Relaxed structures: Fd-3m LaRh2(110) on Pna21 LiB3O5(100)

1 cell of LaRh2(110) on 1 of LiB3O5(100), with [1-10] along [001]; the film is strained by −3.9% and −4.2% in the plane and +4.5% along its normal. The learned potential PET-MAD placed the film on the substrate, for up to three pairs of terminations. DFT then relaxed up to 6 Å on each side of the interface, with the rest of the substrate held and the rest of the film rigid, and the same atoms of each slab alone.

The interface (30 B, 10 La, 10 Li, 50 O and 20 Rh atoms), relaxed in r2SCAN+rVV10:
120
Lattice="5.168 0 0 0 7.3279 0 0 0 50.4" pbc="T T F"
O 3.79 5.808 6.614
Li 2.333 4.88 6.84
B 4.617 6.177 7.52
O 0.746 5.587 7.695
O 4.349 7.164 8.527
B 1.383 5.574 8.908
O 2.307 4.622 9.081
B 5.109 7.316 9.625
O 1.085 6.553 9.86
O 3.796 3.004 9.974
B 2.874 4.096 10.303
O 4.77 0.892 10.607
B 3.73 1.834 10.588
O 3.629 5.192 10.987
O 1.815 3.664 11.23
Li 2.462 6.777 11.313
O 2.654 1.442 11.381
B 1.806 2.467 11.839
B 4.421 4.878 12.045
O 0.15 5.87 12.46
Li 5.164 0.508 12.701
O 4.39 3.704 12.702
O 1.022 2.164 12.92
B 1.218 5.494 13.257
O 2.232 6.413 13.253
B 0.273 3.248 13.604
O 1.223 4.335 13.963
O 3.807 0.671 14.116
B 2.857 6.912 14.475
B 3.802 1.83 14.822
O 4.816 2.749 14.826
O 3.61 5.818 15.131
O 1.802 0.028 15.388
Li 2.576 4.154 15.409
O 2.729 2.197 15.627
B 1.827 1.211 16.036
B 4.411 6.116 16.194
O 0.145 5.131 16.603
Li 5.16 3.174 16.821
O 4.386 7.3 16.842
O 1.026 1.51 17.099
O 2.232 4.579 17.404
B 1.218 5.498 17.408
B 0.273 0.416 17.755
O 1.223 6.657 18.114
O 3.807 2.993 18.267
B 2.857 4.08 18.626
O 4.816 0.915 18.977
B 3.802 1.834 18.973
O 3.61 5.173 19.282
O 1.802 3.636 19.539
Li 2.576 6.838 19.56
O 2.729 1.467 19.778
B 1.827 2.453 20.187
B 4.411 4.875 20.345
O 0.145 5.861 20.754
Li 5.16 0.49 20.972
O 4.386 3.692 20.993
O 1.026 2.155 21.25
B 1.218 5.494 21.559
O 2.232 6.413 21.555
B 0.273 3.248 21.906
O 1.223 4.335 22.265
O 3.807 0.671 22.418
B 2.857 6.912 22.777
B 3.802 1.83 23.124
O 4.816 2.749 23.128
O 3.624 5.824 23.44
Li 2.608 4.174 23.642
O 1.806 0.032 23.683
O 2.73 2.203 23.924
B 1.827 1.212 24.337
B 4.411 6.121 24.523
O 0.13 5.116 24.96
Li 5.075 3.14 25.097
O 4.388 7.313 25.142
O 1.022 1.531 25.386
O 2.295 4.643 25.708
B 1.202 5.535 25.752
B 0.267 0.428 26.075
O 1.213 6.688 26.404
O 3.715 2.926 26.538
B 2.559 3.689 26.66
O 4.846 0.933 27.301
B 3.927 1.894 27.481
O 1.646 3.478 27.633
O 3.133 1.879 28.596
B 1.871 2.519 28.625
Li 0.174 0.223 29.323
O 0.972 2.146 29.507
La 0.051 3.678 31.302
La 2.604 1.26 31.413
Rh 1.307 6.023 31.378
Rh 3.879 6.22 31.368
Rh 0.121 0.522 32.843
Rh 2.692 4.303 32.788
Rh 1.431 2.42 34.118
Rh 4.016 2.437 34.103
La 0.138 5.118 34.272
La 2.727 7.042 34.296
Rh 0.135 0.62 35.595
Rh 2.721 4.247 35.583
La 2.721 1.472 37.016
La 0.134 3.385 37.02
Rh 1.425 6.098 37.016
Rh 4.014 6.095 37.018
Rh 0.135 0.598 38.433
Rh 2.717 4.264 38.423
Rh 1.424 2.436 39.87
Rh 4.006 2.43 39.865
La 0.129 5.091 39.889
La 2.713 7.099 39.889
Rh 0.133 0.651 41.222
Rh 2.719 4.215 41.225
Rh 1.42 6.093 42.507
Rh 4.007 6.099 42.511
La 2.715 1.318 43.094
La 0.13 3.542 43.094
Rh 0.137 0.733 43.807
Rh 2.716 4.136 43.805

The slab of Pna21 LiB3O5(100) alone (30 B, 10 Li and 50 O atoms), relaxed in r2SCAN+rVV10:
90
Lattice="5.168 0 0 0 7.3279 0 0 0 38.4" pbc="T T F"
O 3.79 5.808 7.631
Li 2.333 4.88 7.857
B 4.617 6.177 8.537
O 0.746 5.587 8.712
O 4.349 7.164 9.544
B 1.383 5.574 9.925
O 2.307 4.622 10.098
B 5.109 7.316 10.642
O 1.085 6.553 10.877
O 3.796 3.004 10.991
B 2.874 4.096 11.319
O 4.77 0.892 11.624
B 3.73 1.834 11.604
O 3.629 5.192 12.004
O 1.815 3.664 12.247
Li 2.462 6.777 12.33
O 2.654 1.442 12.398
B 1.806 2.467 12.856
B 4.421 4.878 13.062
O 0.15 5.87 13.477
Li 5.164 0.508 13.718
O 4.39 3.704 13.719
O 1.022 2.164 13.937
B 1.218 5.494 14.274
O 2.232 6.413 14.27
B 0.273 3.248 14.621
O 1.223 4.335 14.98
O 3.807 0.671 15.133
B 2.857 6.912 15.492
B 3.802 1.83 15.839
O 4.816 2.749 15.843
O 3.61 5.818 16.148
O 1.802 0.028 16.404
Li 2.576 4.154 16.425
O 2.729 2.197 16.644
B 1.827 1.211 17.052
B 4.411 6.116 17.211
O 0.145 5.131 17.62
Li 5.16 3.174 17.838
O 4.386 7.3 17.859
O 1.026 1.51 18.115
O 2.232 4.579 18.421
B 1.218 5.498 18.425
B 0.273 0.416 18.772
O 1.223 6.657 19.131
O 3.807 2.993 19.284
B 2.857 4.08 19.643
O 4.816 0.915 19.994
B 3.802 1.834 19.99
O 3.61 5.173 20.299
O 1.802 3.636 20.555
Li 2.576 6.838 20.577
O 2.729 1.467 20.795
B 1.827 2.453 21.204
B 4.411 4.875 21.362
O 0.145 5.861 21.771
Li 5.16 0.49 21.989
O 4.386 3.692 22.01
O 1.026 2.155 22.266
B 1.218 5.494 22.576
O 2.232 6.413 22.572
B 0.273 3.248 22.923
O 1.223 4.335 23.282
O 3.807 0.671 23.435
B 2.857 6.912 23.794
B 3.802 1.83 24.141
O 4.816 2.749 24.145
O 3.607 5.826 24.477
O 1.8 0.038 24.694
Li 2.578 4.173 24.693
O 2.731 2.206 24.937
B 1.831 1.214 25.353
B 4.395 6.127 25.558
O 0.083 5.104 26.011
Li 5.047 3.121 26.1
O 4.396 7.323 26.17
O 1.038 1.53 26.411
O 2.209 4.565 26.789
B 1.161 5.501 26.804
B 0.289 0.428 27.099
O 1.218 6.671 27.422
O 3.682 2.888 27.548
B 2.537 3.654 27.769
O 4.888 0.946 28.323
B 3.96 1.897 28.497
O 1.76 3.499 28.853
O 3.296 1.891 29.692
B 2.007 2.508 29.862
Li 4.896 1.19 30.583
O 1.172 2.162 30.77

The strained slab of Fd-3m LaRh2(110) alone (10 La and 20 Rh atoms), relaxed in r2SCAN+rVV10:
30
Lattice="5.168 0 0 0 7.3279 0 0 0 25.6" pbc="T T F"
La 2.437 1.259 6.565
La 5.022 3.675 6.566
Rh 1.005 5.839 6.705
Rh 3.589 6.422 6.705
Rh 0.092 0.615 8.065
Rh 2.676 4.318 8.064
Rh 1.454 2.443 9.38
Rh 4.038 2.491 9.38
La 0.14 5.159 9.534
La 2.724 7.1 9.531
Rh 0.142 0.654 10.862
Rh 2.727 4.28 10.863
La 2.727 1.506 12.285
La 0.14 3.42 12.289
Rh 1.431 6.132 12.285
Rh 4.02 6.129 12.287
Rh 0.141 0.632 13.701
Rh 2.724 4.298 13.692
Rh 1.43 2.47 15.139
Rh 4.012 2.465 15.134
La 0.135 5.126 15.158
La 2.719 7.134 15.157
Rh 0.139 0.685 16.491
Rh 2.725 4.249 16.494
Rh 1.426 6.127 17.776
Rh 4.013 6.134 17.78
La 2.721 1.353 18.363
La 0.136 3.576 18.363
Rh 0.143 0.767 19.076
Rh 2.722 4.17 19.074

The slab of Pna21 LiB3O5(100) alone (30 B, 10 Li and 50 O atoms), relaxed in r2SCAN+rVV10:
90
Lattice="5.168 0 0 0 7.3279 0 0 0 33.6" pbc="T T F"
O 3.68 0.762 6.661
B 3.414 2.059 7.128
B 2.969 7.091 7.234
O 4.255 3.017 7.351
O 3.583 5.865 7.495
O 2.062 2.289 7.564
O 1.71 7.278 7.752
Li 2.756 4.109 7.886
B 1.464 1.24 8.202
B 4.419 6.055 8.584
O 0.214 5.122 8.894
Li 5.064 3.164 9.017
O 4.262 7.159 9.332
O 0.797 1.462 9.354
O 2.259 4.605 9.793
B 1.234 5.503 9.762
B 0.185 0.372 10.136
O 1.188 6.656 10.474
O 3.782 2.988 10.636
B 2.855 4.081 11.016
O 4.806 0.922 11.365
B 3.791 1.84 11.352
O 3.61 5.173 11.669
O 1.802 3.636 11.925
Li 2.576 6.838 11.946
O 2.729 1.467 12.165
B 1.827 2.453 12.573
B 4.411 4.875 12.732
O 0.145 5.861 13.14
Li 5.16 0.49 13.359
O 4.386 3.692 13.38
O 1.026 2.155 13.636
B 1.218 5.494 13.945
O 2.232 6.413 13.941
B 0.273 3.248 14.293
O 1.223 4.335 14.652
O 3.807 0.671 14.804
B 2.857 6.912 15.163
B 3.802 1.83 15.51
O 4.816 2.749 15.514
O 3.61 5.818 15.82
O 1.802 0.028 16.076
Li 2.576 4.154 16.097
O 2.729 2.197 16.316
B 1.827 1.211 16.724
B 4.411 6.116 16.883
O 0.145 5.131 17.291
Li 5.16 3.174 17.51
O 4.386 7.3 17.531
O 1.026 1.51 17.787
O 2.232 4.579 18.092
B 1.218 5.498 18.096
B 0.273 0.416 18.444
O 1.223 6.657 18.803
O 3.807 2.993 18.955
B 2.857 4.08 19.314
O 4.816 0.915 19.666
B 3.802 1.834 19.661
O 3.61 5.173 19.971
O 1.802 3.636 20.227
Li 2.576 6.838 20.248
O 2.729 1.467 20.466
B 1.827 2.453 20.875
B 4.411 4.875 21.034
O 0.145 5.861 21.442
Li 5.16 0.49 21.661
O 4.386 3.692 21.682
O 1.03 2.161 21.937
O 2.224 6.415 22.238
B 1.212 5.493 22.253
B 0.275 3.251 22.591
O 1.203 4.344 22.973
O 3.779 0.677 23.132
B 2.775 6.96 23.467
B 3.822 1.831 23.846
O 4.848 2.732 23.818
O 3.384 5.866 24.245
O 1.685 0.169 24.277
Li 2.476 4.165 24.577
O 2.798 2.211 24.715
B 1.835 1.276 25.022
B 4.051 6.084 25.4
Li 0.163 3.218 25.744
O 4.288 0.046 25.86
O 4.66 5.036 26.025
O 0.995 1.462 26.108
O 1.685 4.305 26.261
B 0.384 0.233 26.367
B 0.845 5.269 26.467
O 1.108 6.566 26.931

The strained slab of Fd-3m LaRh2(110) alone (10 La and 20 Rh atoms), relaxed in r2SCAN+rVV10:
30
Lattice="5.168 0 0 0 7.3279 0 0 0 26.88" pbc="T T F"
Rh 4.104 1.233 6.83
La 4.104 5.924 7.255
La 1.519 0.903 7.767
Rh 0.238 3.627 7.837
Rh 2.794 3.617 7.832
Rh 1.522 5.533 9.128
Rh 4.104 1.891 9.361
Rh 0.219 0.018 10.574
Rh 2.808 0.033 10.58
La 1.516 2.77 10.646
La 4.1 4.715 10.554
Rh 4.104 1.874 12.033
Rh 1.52 5.542 12.034
La 1.519 0.971 13.444
Rh 0.231 3.68 13.443
Rh 2.811 3.683 13.44
La 4.106 6.385 13.441
Rh 4.103 1.814 14.806
Rh 1.522 5.543 14.831
La 4.099 4.657 16.225
Rh 0.226 0.009 16.319
Rh 2.812 0.015 16.326
La 1.517 2.674 16.28
Rh 4.108 1.866 17.588
Rh 1.518 5.529 17.673
Rh 0.24 3.689 18.966
Rh 2.788 3.673 18.956
La 4.098 6.114 19.284
La 1.511 1.095 19.38
Rh 4.106 1.582 20.136

The interface (30 B, 10 La, 10 Li, 50 O and 20 Rh atoms), relaxed in r2SCAN+rVV10:
120
Lattice="5.168 0 0 0 7.3279 0 0 0 48" pbc="T T F"
O 3.68 0.762 6.683
B 3.414 2.059 7.151
B 2.969 7.091 7.257
O 4.255 3.017 7.374
O 3.583 5.865 7.518
O 2.062 2.289 7.587
O 1.71 7.278 7.774
Li 2.756 4.109 7.909
B 1.464 1.24 8.225
B 4.419 6.055 8.607
O 0.214 5.122 8.917
Li 5.064 3.164 9.04
O 0.797 1.462 9.377
O 4.262 7.159 9.355
O 2.259 4.605 9.816
B 1.234 5.503 9.785
B 0.185 0.372 10.158
O 1.188 6.656 10.497
O 3.782 2.988 10.659
B 2.855 4.081 11.038
O 4.806 0.922 11.388
B 3.791 1.84 11.375
O 3.61 5.173 11.692
O 1.802 3.636 11.948
Li 2.576 6.838 11.969
O 2.729 1.467 12.187
B 1.827 2.453 12.596
B 4.411 4.875 12.754
O 0.145 5.861 13.163
Li 5.16 0.49 13.381
O 4.386 3.692 13.402
O 1.026 2.155 13.659
B 1.218 5.494 13.968
O 2.232 6.413 13.964
B 0.273 3.248 14.315
O 1.223 4.335 14.674
O 3.807 0.671 14.827
B 2.857 6.912 15.186
B 3.802 1.83 15.533
O 4.816 2.749 15.537
O 3.61 5.818 15.843
O 1.802 0.028 16.099
Li 2.576 4.154 16.12
O 2.729 2.197 16.338
B 1.827 1.211 16.747
B 4.411 6.116 16.905
O 0.145 5.131 17.314
Li 5.16 3.174 17.532
O 4.386 7.3 17.553
O 1.026 1.51 17.81
O 2.232 4.579 18.115
B 1.218 5.498 18.119
B 0.273 0.416 18.466
O 1.223 6.657 18.825
O 3.807 2.993 18.978
B 2.857 4.08 19.337
O 4.816 0.915 19.688
B 3.802 1.834 19.684
O 3.61 5.173 19.994
O 1.802 3.636 20.25
Li 2.576 6.838 20.271
O 2.729 1.467 20.489
B 1.827 2.453 20.898
B 4.411 4.875 21.056
O 0.145 5.861 21.465
Li 5.16 0.49 21.683
O 4.386 3.692 21.704
O 1.031 2.164 21.961
B 1.207 5.489 22.282
O 2.231 6.394 22.26
B 0.266 3.244 22.61
O 1.188 4.343 23.019
O 3.784 0.655 23.147
B 2.782 6.943 23.492
O 4.823 2.721 23.826
B 3.816 1.793 23.88
O 1.698 0.141 24.293
O 3.428 5.833 24.251
Li 2.545 4.114 24.545
O 2.812 2.162 24.77
B 1.837 1.208 25.099
B 4.169 6.108 25.352
Li 0.137 3.12 25.618
O 4.371 7.325 25.867
O 4.753 4.99 26.003
O 1.032 1.469 26.183
B 0.929 5.242 26.441
O 1.718 4.159 26.52
O 1.325 6.49 26.713
B 0.337 0.277 26.792
La 3.326 5.378 28.565
La 1.029 2.871 28.676
Rh 4.789 0.487 28.797
Rh 2.22 0.369 29.215
Rh 3.531 2.36 30.177
Rh 0.684 5.869 30.224
Rh 2.073 4.072 31.499
La 0.797 1.411 31.745
Rh 4.658 4.099 31.714
La 3.347 6.724 31.764
Rh 3.337 2.248 33.045
Rh 0.818 5.9 33.076
Rh 2.083 0.416 34.507
Rh 4.662 0.419 34.504
La 0.79 3.121 34.504
La 3.371 5.035 34.508
Rh 3.372 2.248 35.921
Rh 0.786 5.914 35.911
La 0.782 1.421 37.377
Rh 2.075 4.08 37.353
Rh 4.662 4.085 37.358
La 3.366 6.741 37.377
Rh 3.37 2.301 38.71
Rh 0.788 5.864 38.713
Rh 2.076 0.421 40
Rh 4.657 0.414 39.995
La 0.784 2.967 40.583
La 3.367 5.191 40.583
Rh 3.374 2.382 41.296
Rh 0.785 5.785 41.293
